Relaxed point defects in Ba2YBiO6 (C2/m)

Each is one defect in a periodic cell, named by the atoms that it adds and removes. Nearby atoms may have rearranged, and its site needn't be the most stable one. Unless it was free, the lattice is the bulk crystal's, which may come from another functional.

Bi in place of one Ba atom (Ba11Bi7O36Y6, charge +1), loosely relaxed in r2SCAN:
60
Lattice="10.5083 0 -0.0002 5.2541 -9.1033 -0.0001 -3.4422 0 -9.9501" pbc="T T T"
Y 7.093 -6.065 -9.948
Y 1.838 -3.038 -9.947
O -1.46 0 -8.964
O 9.101 -6.168 -8.938
O 3.849 -2.933 -8.941
Ba 8.836 -3.038 -8.752
Ba 3.578 -6.063 -8.747
Ba 3.537 0.001 -8.69
O 1.135 -4.695 -8.617
O 6.39 -4.404 -8.62
O 6.282 -7.557 -8.48
O 1.029 -1.544 -8.48
O 11.752 -7.703 -8.257
O 6.497 -1.398 -8.255
Bi 0.026 0.001 -7.484
Bi 10.567 -6.07 -7.431
Bi 5.312 -3.033 -7.43
Bi 12.546 -9.1 -6.594
O 3.924 -7.751 -6.476
O 4.283 -4.61 -6.469
O 9.535 -4.493 -6.468
O -1.33 -1.35 -6.475
O 9.449 -7.489 -6.362
O 4.195 -1.614 -6.36
Ba 7.077 -5.997 -6.209
Ba 1.828 -3.104 -6.212
O 1.454 0 -5.967
O 1.522 -5.969 -5.946
O 6.778 -3.132 -5.948
Y 3.507 -6.083 -4.978
Y 8.762 -3.018 -4.977
Y 3.553 0.001 -4.995
O 5.483 -6.123 -3.961
O 10.739 -2.983 -3.962
O 5.468 -0.002 -3.904
Ba 5.261 -9.102 -3.671
Ba 10.516 -6.121 -3.693
Ba 5.264 -2.98 -3.697
O 8.025 -7.586 -3.562
O 8.076 -4.626 -3.624
O 2.827 -4.472 -3.625
O 2.765 -1.513 -3.56
O 13.323 -7.59 -3.504
O 8.074 -1.508 -3.504
Bi 7.023 -6.074 -2.511
Bi 1.768 -3.03 -2.509
Bi 7.024 0.001 -2.486
O 11.233 -7.643 -1.369
O 5.967 -7.507 -1.358
O 6.041 -4.554 -1.434
O 11.298 -4.553 -1.436
O 0.709 -1.598 -1.358
O 5.983 -1.462 -1.369
Ba 8.799 -9.101 -1.311
Ba 3.508 -6.013 -1.3
Ba 8.765 -3.086 -1.304
O 8.582 -6.063 -1.074
O 3.329 -3.034 -1.076
O 13.794 -9.099 -0.979
Y 0.003 0.001 -0.036

Bi in place of one Y atom (Ba12Bi7O36Y5, charge +2), loosely relaxed in r2SCAN:
60
Lattice="10.5083 0 -0.0002 5.2541 -9.1033 -0.0001 -3.4422 0 -9.9501" pbc="T T T"
O -1.535 -0.007 -9.026
O 9.028 -6.112 -8.898
O 3.772 -2.999 -8.898
Ba 3.561 -6.064 -8.685
Ba 8.814 -3.038 -8.686
Ba 3.509 -0.002 -8.675
O 6.271 -7.623 -8.575
O 11.678 -7.61 -8.584
O 1.062 -4.612 -8.565
O 6.325 -4.483 -8.571
O 1.021 -1.478 -8.576
O 6.407 -1.481 -8.579
Bi 10.545 -6.065 -7.457
Bi 5.291 -3.039 -7.457
Bi 0.04 -0.001 -7.459
O 4.249 -7.635 -6.403
O 9.552 -7.567 -6.391
O 9.534 -4.588 -6.365
O 4.29 -4.525 -6.368
O -0.999 -1.474 -6.402
O 4.288 -1.548 -6.386
Ba 12.291 -9.102 -6.211
Ba 7.049 -6.069 -6.225
Ba 1.795 -3.037 -6.226
O 1.584 -6.109 -6.052
O 6.838 -2.989 -6.052
O 6.844 -9.101 -6.049
Y 3.532 -6.074 -4.976
Y 8.786 -3.032 -4.976
Y 3.531 -0.001 -4.976
O 5.48 -6.115 -3.902
O 10.735 -2.994 -3.902
O 5.476 -0.005 -3.906
Ba 10.523 -6.067 -3.726
Ba 5.269 -3.036 -3.725
Ba 0.029 -0.001 -3.745
O 8.032 -7.555 -3.568
O 13.316 -7.633 -3.553
O 8.028 -4.579 -3.583
O 2.783 -4.519 -3.587
O 2.768 -1.541 -3.563
O 8.07 -1.47 -3.549
Bi 7.027 -6.066 -2.496
Bi 1.773 -3.04 -2.495
Bi 7.023 -0.001 -2.494
O 5.91 -7.624 -1.377
O 11.296 -7.626 -1.379
O 5.992 -4.623 -1.381
O 11.253 -4.491 -1.387
O 0.64 -1.492 -1.371
O 6.048 -1.482 -1.378
Ba 3.502 -6.068 -1.267
Ba 8.756 -3.042 -1.266
Ba 3.556 -0.002 -1.281
O 8.544 -6.107 -1.054
O 3.289 -2.993 -1.053
O 13.853 -9.093 -0.929
Y 10.508 -6.064 -0.002
Y 5.252 -3.041 -0.002
Bi -0.001 0 -0.001
